Relaxed structures from a DFT study of the CsCl-type RuAl(110) / 3.2 C atoms per nm² / CsCl-type RuAl(110) junction

They can include metastable forms and reference structures, such as a clean host or a free molecule. Learned potentials proposed many of the starting structures, and made any amorphous part.

The stack (Al50C2Ru50), relaxed in r2SCAN under constraints:
102
Lattice="7.3069 0 0 2.4356 8.6113 0 0 0 33" pbc="T T F"
Ru 3.653 0 6.5
Al 6.089 0.861 6.5
Ru 1.218 1.722 6.5
Al 3.653 2.583 6.5
Ru 6.089 3.445 6.5
Al 1.218 4.306 6.5
Ru 3.653 5.167 6.5
Al 6.089 6.028 6.5
Ru 8.525 6.889 6.5
Al 3.653 7.75 6.5
Ru 0 0 8.609
Al 2.436 0.861 8.609
Ru 4.871 1.722 8.609
Al 7.307 2.583 8.609
Ru 2.436 3.445 8.609
Al 4.871 4.306 8.609
Ru 7.307 5.167 8.609
Al 2.436 6.028 8.609
Ru 4.871 6.889 8.609
Al 7.307 7.75 8.609
Al 6.079 0.874 10.707
Ru 1.218 1.731 10.737
Al 3.643 2.576 10.693
Ru 6.091 3.46 10.744
Al 8.521 4.308 10.698
Ru 3.676 5.136 10.681
Al 6.086 6.026 10.718
Ru 8.499 6.895 10.681
Al 3.682 7.757 10.683
Ru 6.089 8.606 10.716
Al 2.594 6.212 12.573
Ru 0.014 0.01 12.795
Ru 4.794 1.734 12.815
Al 4.85 4.293 12.849
Al 7.322 7.77 12.812
Al 2.422 0.823 12.854
Al 7.269 2.577 12.854
Ru 2.383 3.467 12.891
Ru 7.371 5.154 12.937
Ru 4.94 6.862 12.89
C 1.772 5.085 13.931
Al 6.169 0.99 14.703
Ru 1.216 1.57 15.019
Al 3.575 2.489 15.018
Ru 5.934 3.407 15.022
Ru 3.462 5.086 14.983
Ru 8.447 6.793 15.018
Al 3.609 7.661 14.965
Al 5.977 5.929 15.073
Ru 6.126 8.502 15.063
Al 8.288 3.989 15.334
C 7.813 8.51 16.111
Ru 4.771 1.522 17.145
Ru 4.651 6.734 17.146
Ru 9.524 8.44 17.096
Al 2.305 0.692 17.194
Al 7.191 2.409 17.19
Ru 2.359 3.251 17.216
Al 4.732 4.163 17.19
Ru 7.141 4.979 17.238
Al 2.268 5.826 17.232
Al 6.996 7.388 17.478
Al 5.933 0.669 19.331
Ru 1.058 1.516 19.291
Al 3.505 2.405 19.337
Ru 5.93 3.246 19.3
Al 8.378 4.102 19.318
Ru 3.496 4.986 19.323
Al 3.5 7.563 19.311
Al 5.901 5.834 19.352
Ru 8.396 6.692 19.369
Ru 5.905 8.458 19.37
Ru 4.718 1.538 21.441
Al 7.153 2.399 21.422
Ru 2.28 3.261 21.439
Al 4.722 4.122 21.429
Ru 7.157 4.981 21.437
Ru 4.716 6.714 21.445
Al 7.151 7.566 21.446
Ru 9.586 8.425 21.437
Al 2.262 0.693 21.452
Al 2.296 5.834 21.454
Al 5.932 0.676 23.536
Ru 1.061 1.537 23.536
Al 3.496 2.398 23.536
Ru 5.932 3.259 23.536
Al 8.368 4.12 23.536
Ru 3.497 4.982 23.536
Al 5.932 5.843 23.536
Ru 8.368 6.704 23.536
Al 3.497 7.565 23.536
Ru 5.932 8.426 23.536
Al 2.279 0.676 25.645
Ru 4.714 1.537 25.645
Al 7.15 2.398 25.645
Ru 2.279 3.259 25.645
Al 4.714 4.12 25.645
Ru 7.15 4.982 25.645
Al 2.279 5.843 25.645
Ru 4.714 6.704 25.645
Al 7.15 7.565 25.645
Ru 9.586 8.426 25.645

The stack (Al50C2Ru50), relaxed in r2SCAN under constraints:
102
Lattice="7.3069 0 0 2.4356 8.6113 0 0 0 33" pbc="T T F"
Ru 3.653 0 6.5
Al 6.089 0.861 6.5
Ru 1.218 1.722 6.5
Al 3.653 2.583 6.5
Ru 6.089 3.445 6.5
Al 1.218 4.306 6.5
Ru 3.653 5.167 6.5
Al 6.089 6.028 6.5
Ru 8.525 6.889 6.5
Al 3.653 7.75 6.5
Ru 0 0 8.609
Al 2.436 0.861 8.609
Ru 4.871 1.722 8.609
Al 7.307 2.583 8.609
Ru 2.436 3.445 8.609
Al 4.871 4.306 8.609
Ru 7.307 5.167 8.609
Al 2.436 6.028 8.609
Ru 4.871 6.889 8.609
Al 7.307 7.75 8.609
Al 6.084 0.858 10.674
Ru 1.212 1.728 10.71
Al 3.646 2.583 10.713
Ru 6.085 3.437 10.71
Al 8.508 4.315 10.708
Ru 3.651 5.166 10.714
Al 6.105 6.009 10.703
Ru 8.527 6.89 10.711
Al 3.655 7.747 10.711
Ru 6.087 8.601 10.705
Ru 7.278 0.035 12.797
Al 2.451 0.883 12.785
Ru 4.896 1.691 12.792
Al 7.3 2.603 12.844
Ru 2.409 3.477 12.817
Al 4.894 4.305 12.82
Al 2.432 6.048 12.818
Ru 4.909 6.863 12.802
Al 7.312 7.737 12.83
Ru 7.314 5.178 12.875
Al 3.778 2.745 14.698
Al 3.751 7.887 14.66
Ru 3.648 0 15.018
Al 6.088 0.851 14.956
Ru 1.269 1.706 15.025
Ru 6.098 3.403 15.007
Al 8.477 4.283 14.999
Ru 3.583 5.22 15.02
Al 6.059 5.979 14.991
Ru 8.529 6.862 15.042
C 2.994 1.601 16.074
C 2.946 6.835 16.093
Ru 4.718 1.574 17.125
Ru 2.357 3.216 17.147
Ru 4.672 6.73 17.142
Ru 9.599 8.436 17.15
Al 7.188 2.457 17.176
Al 4.77 4.153 17.168
Ru 7.149 5.033 17.16
Al 7.159 7.584 17.211
Al 2.189 0.549 17.507
Al 2.163 5.691 17.469
Al 5.935 0.699 19.337
Al 3.509 2.388 19.349
Ru 5.933 3.257 19.292
Al 8.353 4.13 19.347
Ru 3.531 4.959 19.35
Al 5.948 5.833 19.323
Ru 1.032 1.573 19.365
Ru 8.352 6.745 19.375
Al 3.489 7.553 19.382
Ru 5.969 8.401 19.37
Al 2.285 0.688 21.456
Ru 4.72 1.545 21.456
Al 7.142 2.427 21.464
Ru 2.289 3.27 21.453
Al 4.739 4.12 21.459
Ru 7.162 4.998 21.457
Al 2.294 5.853 21.454
Ru 4.728 6.707 21.457
Al 7.163 7.578 21.493
Ru 9.596 8.446 21.462
Al 5.94 0.686 23.558
Ru 1.069 1.547 23.558
Al 3.505 2.408 23.558
Ru 5.94 3.269 23.558
Al 8.376 4.13 23.558
Ru 3.505 4.991 23.558
Al 5.94 5.852 23.558
Ru 8.376 6.713 23.558
Al 3.505 7.575 23.558
Ru 5.94 8.436 23.558
Al 2.287 0.686 25.667
Ru 4.723 1.547 25.667
Al 7.158 2.408 25.667
Ru 2.287 3.269 25.667
Al 4.723 4.13 25.667
Ru 7.158 4.991 25.667
Al 2.287 5.852 25.667
Ru 4.723 6.713 25.667
Al 7.158 7.575 25.667
Ru 9.594 8.436 25.667

The stack (Al50C2Ru50), relaxed in r2SCAN under constraints:
102
Lattice="7.3069 0 0 2.4356 8.6113 0 0 0 33" pbc="T T F"
Ru 3.653 0 6.5
Al 6.089 0.861 6.5
Ru 1.218 1.722 6.5
Al 3.653 2.583 6.5
Ru 6.089 3.445 6.5
Al 1.218 4.306 6.5
Ru 3.653 5.167 6.5
Al 6.089 6.028 6.5
Ru 8.525 6.889 6.5
Al 3.653 7.75 6.5
Ru 0 0 8.609
Al 2.436 0.861 8.609
Ru 4.871 1.722 8.609
Al 7.307 2.583 8.609
Ru 2.436 3.445 8.609
Al 4.871 4.306 8.609
Ru 7.307 5.167 8.609
Al 2.436 6.028 8.609
Ru 4.871 6.889 8.609
Al 7.307 7.75 8.609
Al 6.085 0.875 10.718
Ru 1.221 1.739 10.743
Al 3.652 2.572 10.716
Ru 6.089 3.455 10.733
Al 8.523 4.309 10.696
Ru 3.678 5.137 10.678
Al 6.092 6.023 10.709
Ru 8.501 6.901 10.672
Al 3.673 7.777 10.693
Ru 6.092 8.608 10.712
Al 2.6 6.24 12.563
Ru 7.296 0.038 12.843
Al 2.432 0.829 12.843
Ru 4.823 1.719 12.849
Ru 4.945 6.853 12.849
Al 7.335 7.762 12.813
Al 7.241 2.581 12.857
Ru 2.385 3.5 12.899
Al 4.866 4.285 12.853
Ru 7.357 5.148 12.901
C 1.796 5.121 13.931
Ru 1.143 1.628 14.938
Ru 8.511 6.758 14.95
Al 3.619 7.653 14.937
Ru 6.097 8.508 14.949
Al 6.028 0.805 14.975
Al 3.577 2.467 14.987
Ru 5.955 3.372 15.031
Ru 3.524 5.073 15.002
Al 6.03 5.94 15.029
Al 8.301 4.019 15.31
Al 2.222 0.554 16.834
Ru 4.808 6.757 17.128
Al 7.225 7.649 17.128
Ru 9.608 8.536 17.104
Ru 4.738 1.643 17.187
Al 7.215 2.48 17.159
Ru 2.438 3.318 17.23
Al 4.849 4.231 17.19
Ru 7.258 5.109 17.206
Al 2.369 5.971 17.182
C 3.011 1.645 18.237
Ru 1.272 1.694 19.249
Ru 3.602 0.034 19.257
Al 6.084 0.834 19.295
Ru 6.155 3.412 19.307
Al 1.227 4.324 19.321
Ru 3.634 5.198 19.294
Al 6.061 6.004 19.303
Ru 8.468 6.888 19.291
Al 3.594 7.729 19.253
Al 3.815 2.792 19.587
Ru 0.003 0.005 21.405
Al 7.306 2.576 21.438
Ru 7.305 5.162 21.431
Al 2.427 6.039 21.422
Ru 4.867 6.906 21.401
Al 7.307 7.735 21.434
Al 2.432 0.863 21.453
Ru 4.893 1.689 21.468
Ru 2.405 3.455 21.47
Al 4.885 4.332 21.454
Al 6.085 0.858 23.535
Ru 1.214 1.719 23.535
Al 3.649 2.581 23.535
Ru 6.085 3.442 23.535
Al 8.521 4.303 23.535
Ru 3.649 5.164 23.535
Al 6.085 6.025 23.535
Ru 8.521 6.886 23.535
Al 3.649 7.747 23.535
Ru 6.085 8.608 23.535
Al 2.431 0.858 25.645
Ru 4.867 1.719 25.645
Al 7.303 2.581 25.645
Ru 2.431 3.442 25.645
Al 4.867 4.303 25.645
Ru 7.303 5.164 25.645
Al 2.431 6.025 25.645
Ru 4.867 6.886 25.645
Al 7.303 7.747 25.645
Ru 9.738 8.608 25.645

The stack (Al50C2Ru50), relaxed in r2SCAN under constraints:
102
Lattice="7.3069 0 0 2.4356 8.6113 0 0 0 33" pbc="T T F"
Ru 3.653 0 6.5
Al 6.089 0.861 6.5
Ru 1.218 1.722 6.5
Al 3.653 2.583 6.5
Ru 6.089 3.445 6.5
Al 1.218 4.306 6.5
Ru 3.653 5.167 6.5
Al 6.089 6.028 6.5
Ru 8.525 6.889 6.5
Al 3.653 7.75 6.5
Ru 0 0 8.609
Al 2.436 0.861 8.609
Ru 4.871 1.722 8.609
Al 7.307 2.583 8.609
Ru 2.436 3.445 8.609
Al 4.871 4.306 8.609
Ru 7.307 5.167 8.609
Al 2.436 6.028 8.609
Ru 4.871 6.889 8.609
Al 7.307 7.75 8.609
Al 6.088 0.857 10.725
Ru 1.219 1.718 10.71
Al 3.672 2.564 10.696
Ru 6.094 3.44 10.7
Al 1.217 4.304 10.7
Ru 3.647 5.158 10.698
Al 6.07 6.036 10.687
Ru 8.516 6.89 10.708
Al 3.641 7.751 10.724
Ru 6.083 8.61 10.708
Al 2.44 0.842 12.838
Al 7.31 2.588 12.811
Ru 2.459 3.406 12.774
Al 4.88 4.291 12.792
Ru 7.274 5.182 12.773
Al 2.451 6.053 12.794
Ru 4.871 6.879 12.82
Al 7.285 7.775 12.826
Ru 7.307 0.022 12.866
Ru 4.88 1.733 12.859
Al 1.366 4.499 14.655
Al 3.638 2.545 14.943
Ru 3.732 5.102 14.913
Al 6.092 6.046 14.931
Ru 8.486 6.92 14.922
Al 3.655 7.727 14.949
Al 6.024 0.84 15.001
Ru 1.168 1.765 15.038
Ru 6.145 3.433 15.033
Ru 6.034 8.601 14.981
C 7.853 3.355 16.02
Al 2.561 6.128 16.791
Ru 4.692 1.664 17.13
Ru 2.284 3.395 17.126
Al 4.798 4.216 17.126
Ru 7.311 5.041 17.123
Ru 4.902 6.768 17.121
Al 7.253 7.713 17.097
Ru 9.669 8.523 17.125
Al 2.342 0.72 17.161
Al 7.032 2.306 17.462
C 1.741 5.08 18.232
Ru 3.447 4.998 19.221
Ru 8.422 6.663 19.221
Al 3.566 7.589 19.249
Al 5.938 0.699 19.298
Ru 1.105 1.506 19.335
Al 3.497 2.383 19.314
Ru 5.856 3.326 19.344
Al 5.952 5.886 19.307
Ru 5.993 8.44 19.278
Al 8.223 3.928 19.585
Al 2.308 0.666 21.44
Ru 4.727 1.556 21.432
Ru 4.716 6.706 21.398
Al 7.157 7.592 21.429
Ru 9.596 8.416 21.394
Al 7.148 2.383 21.464
Ru 2.32 3.258 21.466
Al 4.716 4.147 21.464
Ru 7.14 5.026 21.467
Al 2.286 5.852 21.451
Al 5.943 0.687 23.537
Ru 1.072 1.548 23.537
Al 3.507 2.409 23.537
Ru 5.943 3.27 23.537
Al 8.378 4.131 23.537
Ru 3.507 4.992 23.537
Al 5.943 5.854 23.537
Ru 8.378 6.715 23.537
Al 3.507 7.576 23.537
Ru 5.943 8.437 23.537
Al 2.289 0.687 25.646
Ru 4.725 1.548 25.646
Al 7.161 2.409 25.646
Ru 2.289 3.27 25.646
Al 4.725 4.131 25.646
Ru 7.161 4.992 25.646
Al 2.289 5.854 25.646
Ru 4.725 6.715 25.646
Al 7.161 7.576 25.646
Ru 9.596 8.437 25.646

The stack (Al49C2Ru49), relaxed in r2SCAN under constraints:
100
Lattice="7.3069 0 0 2.4356 8.6113 0 0 0 33" pbc="T T F"
Ru 3.653 0 6.5
Al 6.089 0.861 6.5
Ru 1.218 1.722 6.5
Al 3.653 2.583 6.5
Ru 6.089 3.445 6.5
Al 1.218 4.306 6.5
Ru 3.653 5.167 6.5
Al 6.089 6.028 6.5
Ru 8.525 6.889 6.5
Al 3.653 7.75 6.5
Ru 0 0 8.609
Al 2.436 0.861 8.609
Ru 4.871 1.722 8.609
Al 7.307 2.583 8.609
Ru 2.436 3.445 8.609
Al 4.871 4.306 8.609
Ru 7.307 5.167 8.609
Al 2.436 6.028 8.609
Ru 4.871 6.889 8.609
Al 7.307 7.75 8.609
Ru 3.649 0.001 10.707
Al 6.082 0.862 10.707
Ru 1.218 1.722 10.706
Al 3.66 2.582 10.707
Ru 6.093 3.443 10.706
Al 8.525 4.309 10.702
Ru 3.654 5.168 10.711
Al 6.089 6.028 10.7
Ru 8.524 6.887 10.711
Al 3.653 7.746 10.702
Al 2.428 0.87 12.82
Ru 4.871 1.722 12.833
Al 7.314 2.574 12.819
Ru 2.444 3.453 12.802
Al 4.87 4.306 12.818
Ru 7.309 5.181 12.807
Al 2.435 6.028 12.846
Ru 4.869 6.875 12.807
Al 7.308 7.749 12.818
Ru 9.734 8.603 12.802
Ru 3.661 0.004 14.923
Al 6.103 0.859 14.912
Al 3.639 2.586 14.913
Ru 6.081 3.441 14.923
Al 8.502 4.283 14.86
Al 6.089 6.028 14.919
Al 3.676 7.772 14.86
Ru 1.218 1.722 14.958
Ru 3.628 5.169 14.999
Ru 8.551 6.887 14.999
Al 2.431 0.854 17.011
Al 7.311 2.59 17.011
Ru 2.444 3.541 17.007
Al 4.96 4.255 17.013
Ru 7.385 5.203 17.008
C 3.021 5.604 17.013
C 1.85 6.452 17.013
Ru 4.793 6.852 17.008
Al 7.219 7.8 17.013
Ru 2.427 8.514 17.007
Ru 3.628 5.17 19.026
Ru 8.55 6.885 19.026
Ru 3.659 0.004 19.104
Al 6.104 0.855 19.101
Ru 1.217 1.722 19.066
Al 3.637 2.588 19.101
Ru 6.083 3.44 19.105
Al 6.089 6.027 19.093
Al 8.504 4.284 19.152
Al 3.673 7.77 19.152
Al 2.426 0.87 21.212
Ru 4.871 1.721 21.185
Al 7.315 2.572 21.212
Ru 2.444 3.452 21.211
Al 4.866 4.307 21.211
Ru 7.307 5.176 21.208
Al 2.435 6.027 21.184
Ru 4.87 6.878 21.208
Al 7.311 7.747 21.21
Ru 9.733 8.602 21.211
Ru 3.653 -0.001 23.303
Al 6.089 0.86 23.303
Ru 1.217 1.721 23.303
Al 3.653 2.583 23.303
Ru 6.089 3.444 23.303
Al 1.217 4.305 23.303
Ru 3.653 5.166 23.303
Al 6.089 6.027 23.303
Ru 8.524 6.888 23.303
Al 3.653 7.749 23.303
Ru 0 -0.001 25.412
Al 2.435 0.86 25.412
Ru 4.871 1.721 25.412
Al 7.306 2.583 25.412
Ru 2.435 3.444 25.412
Al 4.871 4.305 25.412
Ru 7.306 5.166 25.412
Al 2.435 6.027 25.412
Ru 4.871 6.888 25.412
Al 7.306 7.749 25.412

The stack (Al49C2Ru49), relaxed in r2SCAN under constraints:
100
Lattice="7.3069 0 0 2.4356 8.6113 0 0 0 33" pbc="T T F"
Ru 3.653 0 6.5
Al 6.089 0.861 6.5
Ru 1.218 1.722 6.5
Al 3.653 2.583 6.5
Ru 6.089 3.445 6.5
Al 1.218 4.306 6.5
Ru 3.653 5.167 6.5
Al 6.089 6.028 6.5
Ru 8.525 6.889 6.5
Al 3.653 7.75 6.5
Ru 0 0 8.609
Al 2.436 0.861 8.609
Ru 4.871 1.722 8.609
Al 7.307 2.583 8.609
Ru 2.436 3.445 8.609
Al 4.871 4.306 8.609
Ru 7.307 5.167 8.609
Al 2.436 6.028 8.609
Ru 4.871 6.889 8.609
Al 7.307 7.75 8.609
Ru 3.648 0 10.709
Al 6.078 0.863 10.705
Ru 1.214 1.72 10.709
Al 3.657 2.58 10.708
Ru 6.092 3.442 10.71
Al 1.218 4.308 10.703
Ru 3.655 5.167 10.709
Al 6.09 6.026 10.696
Ru 8.524 6.888 10.709
Al 3.655 7.744 10.701
Ru 7.305 0 12.794
Al 2.434 0.872 12.824
Ru 4.872 1.726 12.837
Al 7.312 2.579 12.829
Ru 2.44 3.452 12.808
Al 4.865 4.313 12.821
Ru 7.307 5.183 12.806
Al 2.439 6.029 12.826
Ru 4.881 6.88 12.8
Al 7.318 7.753 12.819
Al 3.699 7.79 14.836
Ru 3.68 0.001 14.926
Al 6.108 0.849 14.915
Al 3.627 2.596 14.924
Ru 6.058 3.44 14.931
Al 8.487 4.279 14.864
Al 6.099 6.021 14.932
Ru 1.219 1.724 14.963
Ru 3.607 5.186 14.994
Ru 8.573 6.871 14.988
C 2.708 6.408 16.501
Al 2.429 0.836 17.024
Al 7.272 2.552 17.019
Ru 2.387 3.516 17.029
Al 4.898 4.254 17.028
Ru 7.355 5.154 17.031
Ru 4.783 6.846 17.001
Al 7.241 7.744 17.016
Ru 2.444 8.485 17.003
C 2.123 5.592 17.535
Ru 8.53 6.808 19.047
Al 6.077 0.786 19.109
Ru 1.174 1.662 19.081
Al 3.592 2.54 19.117
Ru 6.021 3.383 19.119
Ru 3.56 5.128 19.052
Al 6.036 5.975 19.097
Ru 6.077 8.557 19.115
Al 8.437 4.206 19.194
Al 3.648 7.719 19.166
Al 2.389 0.811 21.223
Ru 4.83 1.662 21.2
Al 7.269 2.514 21.225
Ru 2.397 3.389 21.237
Al 4.817 4.248 21.227
Ru 7.255 5.116 21.233
Al 2.393 5.971 21.22
Ru 4.833 6.82 21.226
Al 7.276 7.685 21.227
Ru 9.697 8.547 21.226
Al 6.048 0.804 23.321
Ru 1.177 1.665 23.321
Al 3.612 2.526 23.321
Ru 6.048 3.387 23.321
Al 8.484 4.249 23.321
Ru 3.612 5.11 23.321
Al 6.048 5.971 23.321
Ru 8.484 6.832 23.321
Al 3.612 7.693 23.321
Ru 6.048 8.554 23.321
Al 2.395 0.804 25.43
Ru 4.83 1.665 25.43
Al 7.266 2.526 25.43
Ru 2.395 3.387 25.43
Al 4.83 4.249 25.43
Ru 7.266 5.11 25.43
Al 2.395 5.971 25.43
Ru 4.83 6.832 25.43
Al 7.266 7.693 25.43
Ru 9.701 8.554 25.43

The stack (Al49C2Ru49), relaxed in r2SCAN under constraints:
100
Lattice="7.3069 0 0 2.4356 8.6113 0 0 0 33" pbc="T T F"
Ru 3.653 0 6.5
Al 6.089 0.861 6.5
Ru 1.218 1.722 6.5
Al 3.653 2.583 6.5
Ru 6.089 3.445 6.5
Al 1.218 4.306 6.5
Ru 3.653 5.167 6.5
Al 6.089 6.028 6.5
Ru 8.525 6.889 6.5
Al 3.653 7.75 6.5
Ru 0 0 8.609
Al 2.436 0.861 8.609
Ru 4.871 1.722 8.609
Al 7.307 2.583 8.609
Ru 2.436 3.445 8.609
Al 4.871 4.306 8.609
Ru 7.307 5.167 8.609
Al 2.436 6.028 8.609
Ru 4.871 6.889 8.609
Al 7.307 7.75 8.609
Ru 3.656 0.002 10.709
Al 6.099 0.859 10.701
Ru 1.23 1.725 10.71
Al 3.651 2.582 10.708
Ru 6.087 3.456 10.712
Al 1.219 4.301 10.717
Ru 3.652 5.153 10.71
Al 6.08 6.036 10.688
Ru 8.516 6.884 10.712
Al 3.652 7.752 10.706
Ru 0.003 -0.001 12.83
Al 2.436 0.857 12.828
Ru 4.877 1.726 12.797
Al 7.293 2.55 12.776
Al 4.87 4.304 12.826
Al 2.465 6.055 12.782
Ru 4.881 6.874 12.808
Al 7.311 7.753 12.821
Ru 2.411 3.464 12.882
Ru 7.337 5.148 12.859
C 7.956 4.733 14.755
Al 6.1 0.881 14.911
Ru 1.238 1.831 14.929
Al 3.743 2.527 14.893
Ru 6.199 3.522 14.929
C 1.793 3.892 14.909
Ru 3.572 5.112 14.938
Al 6.039 6.043 14.937
Ru 8.49 6.769 14.928
Al 3.649 7.732 14.901
Ru 6.094 8.586 14.922
Ru 2.409 3.461 16.926
Al 2.437 0.86 17.009
Ru 4.879 1.752 17.002
Al 4.876 4.313 17.015
Ru 4.876 6.886 17.013
Al 7.317 7.777 17.011
Ru 9.734 8.593 16.977
Al 7.285 2.537 17.054
Al 2.455 6.048 17.055
Al 6.093 0.856 19.097
Ru 1.228 1.736 19.103
Al 3.655 2.573 19.11
Ru 6.096 3.453 19.122
Al 1.237 4.294 19.103
Ru 3.654 5.15 19.102
Al 6.076 6.028 19.123
Ru 8.514 6.879 19.116
Al 3.651 7.753 19.114
Ru 6.094 8.593 19.104
Al 2.439 0.857 21.213
Ru 4.877 1.723 21.222
Al 7.319 2.576 21.222
Ru 2.441 3.439 21.225
Al 4.871 4.311 21.225
Ru 7.312 5.162 21.203
Al 2.439 6.016 21.217
Ru 4.868 6.889 21.227
Al 7.3 7.75 21.224
Ru 2.436 8.604 21.222
Al 6.091 0.858 23.315
Ru 1.22 1.719 23.315
Al 3.656 2.58 23.315
Ru 6.091 3.441 23.315
Al 1.22 4.302 23.315
Ru 3.656 5.163 23.315
Al 6.091 6.024 23.315
Ru 8.527 6.886 23.315
Al 3.656 7.747 23.315
Ru 6.091 8.608 23.315
Al 2.438 0.858 25.424
Ru 4.873 1.719 25.424
Al 7.309 2.58 25.424
Ru 2.438 3.441 25.424
Al 4.873 4.302 25.424
Ru 7.309 5.163 25.424
Al 2.438 6.024 25.424
Ru 4.873 6.886 25.424
Al 7.309 7.747 25.424
Ru 2.438 8.608 25.424

The stack (Al49C2Ru49), relaxed in r2SCAN under constraints:
100
Lattice="7.3069 0 0 2.4356 8.6113 0 0 0 33" pbc="T T F"
Ru 3.653 0 6.5
Al 6.089 0.861 6.5
Ru 1.218 1.722 6.5
Al 3.653 2.583 6.5
Ru 6.089 3.445 6.5
Al 1.218 4.306 6.5
Ru 3.653 5.167 6.5
Al 6.089 6.028 6.5
Ru 8.525 6.889 6.5
Al 3.653 7.75 6.5
Ru 0 0 8.609
Al 2.436 0.861 8.609
Ru 4.871 1.722 8.609
Al 7.307 2.583 8.609
Ru 2.436 3.445 8.609
Al 4.871 4.306 8.609
Ru 7.307 5.167 8.609
Al 2.436 6.028 8.609
Ru 4.871 6.889 8.609
Al 7.307 7.75 8.609
Ru 3.66 0.008 10.702
Al 6.086 0.866 10.726
Ru 1.212 1.704 10.726
Al 3.652 2.572 10.704
Ru 6.07 3.438 10.701
Al 8.508 4.306 10.69
Ru 3.653 5.165 10.701
Al 6.092 6.026 10.709
Ru 8.537 6.895 10.704
Al 3.662 7.745 10.704
Al 2.452 0.864 12.809
Al 7.319 2.616 12.768
Ru 2.431 3.444 12.789
Al 4.876 4.316 12.808
Ru 7.314 5.154 12.831
Al 2.438 6.036 12.813
Ru 4.868 6.917 12.817
Al 7.291 7.715 12.76
Ru 7.288 0.039 12.909
Ru 4.909 1.705 12.903
Ru 3.749 0.039 14.902
C 6.609 0.326 14.902
C 5.536 1.273 14.898
Al 3.531 2.622 14.896
Ru 6.058 3.355 14.904
Al 8.512 4.281 14.899
Ru 3.639 5.166 14.903
Al 6.091 6.036 14.9
Ru 8.541 6.953 14.902
Al 3.723 7.764 14.899
Ru 7.286 0.033 16.888
Ru 4.907 1.705 16.892
Al 2.448 0.863 16.997
Al 7.319 2.611 17.042
Ru 2.429 3.44 17.003
Al 4.873 4.315 17.002
Ru 7.313 5.151 16.967
Al 2.437 6.032 16.997
Ru 4.868 6.916 16.979
Al 7.29 7.713 17.05
Ru 3.66 0.009 19.105
Al 6.086 0.863 19.062
Ru 1.213 1.702 19.08
Al 3.651 2.574 19.087
Ru 6.069 3.437 19.108
Al 8.512 4.302 19.102
Ru 3.655 5.166 19.105
Al 6.09 6.025 19.083
Ru 8.535 6.889 19.103
Al 3.661 7.743 19.09
Ru 7.302 0.001 21.2
Al 2.43 0.859 21.207
Ru 4.873 1.717 21.199
Al 7.31 2.58 21.2
Ru 2.436 3.438 21.204
Al 4.867 4.307 21.211
Ru 7.305 5.164 21.203
Al 2.436 6.025 21.207
Ru 4.871 6.887 21.201
Al 7.309 7.744 21.207
Al 6.089 0.859 23.3
Ru 1.218 1.72 23.3
Al 3.653 2.581 23.3
Ru 6.089 3.442 23.3
Al 1.218 4.304 23.3
Ru 3.653 5.165 23.3
Al 6.089 6.026 23.3
Ru 8.525 6.887 23.3
Al 3.653 7.748 23.3
Ru 6.089 8.609 23.3
Al 2.435 0.859 25.409
Ru 4.871 1.72 25.409
Al 7.307 2.581 25.409
Ru 2.435 3.442 25.409
Al 4.871 4.304 25.409
Ru 7.307 5.165 25.409
Al 2.435 6.026 25.409
Ru 4.871 6.887 25.409
Al 7.307 7.748 25.409
Ru 2.435 8.609 25.409

The stack (Al49C2Ru49), relaxed in r2SCAN under constraints:
100
Lattice="7.3069 0 0 2.4356 8.6113 0 0 0 33" pbc="T T F"
Ru 3.653 0 6.5
Al 6.089 0.861 6.5
Ru 1.218 1.722 6.5
Al 3.653 2.583 6.5
Ru 6.089 3.445 6.5
Al 1.218 4.306 6.5
Ru 3.653 5.167 6.5
Al 6.089 6.028 6.5
Ru 8.525 6.889 6.5
Al 3.653 7.75 6.5
Ru 0 0 8.609
Al 2.436 0.861 8.609
Ru 4.871 1.722 8.609
Al 7.307 2.583 8.609
Ru 2.436 3.445 8.609
Al 4.871 4.306 8.609
Ru 7.307 5.167 8.609
Al 2.436 6.028 8.609
Ru 4.871 6.889 8.609
Al 7.307 7.75 8.609
Ru 3.653 0.001 10.706
Al 6.095 0.858 10.703
Ru 1.22 1.72 10.706
Al 3.651 2.587 10.705
Ru 6.087 3.443 10.71
Al 8.521 4.307 10.705
Ru 3.651 5.164 10.713
Al 6.089 6.022 10.702
Ru 8.524 6.889 10.704
Al 3.65 7.748 10.713
Ru 7.311 0.019 12.832
Al 2.44 0.858 12.82
Ru 4.872 1.717 12.803
Al 7.301 2.595 12.81
Ru 2.426 3.445 12.808
Al 4.874 4.312 12.829
Ru 7.31 5.171 12.814
Al 2.446 6.032 12.82
Ru 4.893 6.894 12.81
Al 7.316 7.759 12.814
Al 3.7 2.648 14.849
Al 6.081 0.856 14.93
Ru 6.109 3.413 14.938
Al 8.522 4.306 14.929
Ru 3.638 5.173 14.944
Al 6.081 6.012 14.93
Ru 8.514 6.904 14.925
Al 3.635 7.698 14.878
Ru 3.606 0.011 15.002
Ru 1.252 1.682 14.987
C 2.709 1.254 16.346
Ru 4.804 1.727 17.039
Al 7.259 2.62 17.042
Ru 2.423 3.376 17.038
Al 4.882 4.355 17.041
Ru 7.328 5.183 17.037
Al 2.446 6.025 17.041
Ru 4.889 6.93 17.036
Al 7.369 7.735 17.043
C 2.708 1.254 17.735
Ru 3.606 0.015 19.081
Al 6.083 0.857 19.143
Ru 1.254 1.685 19.099
Ru 6.11 3.414 19.147
Al 8.522 4.304 19.142
Ru 3.636 5.174 19.139
Al 6.076 6.013 19.141
Al 3.702 2.651 19.224
Ru 8.511 6.901 19.164
Al 3.636 7.699 19.191
Ru 0.005 0.017 21.242
Al 2.44 0.857 21.268
Ru 4.872 1.719 21.271
Al 7.299 2.595 21.277
Ru 2.425 3.443 21.269
Al 4.873 4.314 21.258
Ru 7.313 5.175 21.262
Al 2.452 6.031 21.271
Ru 4.891 6.896 21.263
Al 7.315 7.763 21.275
Ru 3.654 0 23.361
Al 6.09 0.861 23.361
Ru 1.218 1.722 23.361
Al 3.654 2.584 23.361
Ru 6.09 3.445 23.361
Al 1.218 4.306 23.361
Ru 3.654 5.167 23.361
Al 6.09 6.028 23.361
Ru 8.525 6.889 23.361
Al 3.654 7.75 23.361
Ru 0.001 0 25.471
Al 2.436 0.861 25.471
Ru 4.872 1.722 25.471
Al 7.307 2.584 25.471
Ru 2.436 3.445 25.471
Al 4.872 4.306 25.471
Ru 7.307 5.167 25.471
Al 2.436 6.028 25.471
Ru 4.872 6.889 25.471
Al 7.307 7.75 25.471
